Relaxed crystal structures

HfTaCo2H6 (Amm2), relaxed in r2SCAN:
{"group": "Amm2", "cell": {"a": 4.261, "b": 3.41, "c": 10.078}, "sites": [["Hf", "2a", 0, 0, 0], ["Ta", "2b", 0.5, 0, 0.2676], ["Co", "2a", 0, 0, 0.7073], ["Co", "2b", 0.5, 0, 0.5608], ["H", "2a", 0, 0, 0.2135], ["H", "2b", 0.5, 0, 0.0624], ["H", "4c", 0.2533, 0, 0.4369], ["H", "4c", 0.2675, 0, 0.8195]]}

TaCo5 (F-43m), relaxed in r2SCAN:
{"group": "F-43m", "cell": {"a": 6.588}, "sites": [["Ta", "4a", 0, 0, 0], ["Co", "4c", 0.25, 0.25, 0.25], ["Co", "16e", 0.6244, 0.6244, 0.6244]]}

Co8H (Cmmm), relaxed in r2SCAN:
{"group": "Cmmm", "cell": {"a": 10.033, "b": 7.093, "c": 2.502}, "sites": [["Co", "4h", 0.1304, 0, 0.5], ["Co", "4h", 0.3745, 0, 0.5], ["Co", "4i", 0, 0.2573, 0], ["Co", "4e", 0.25, 0.25, 0], ["H", "2a", 0, 0, 0]]}

Co9H (Immm), relaxed in r2SCAN:
{"group": "Immm", "cell": {"a": 7.52, "b": 10.614, "c": 2.503}, "sites": [["Co", "4f", 0.326, 0.5, 0], ["Co", "2d", 0.5, 0, 0.5], ["Co", "4g", 0, 0.1708, 0], ["Co", "8n", 0.3338, 0.1669, 0], ["H", "2a", 0, 0, 0]]}
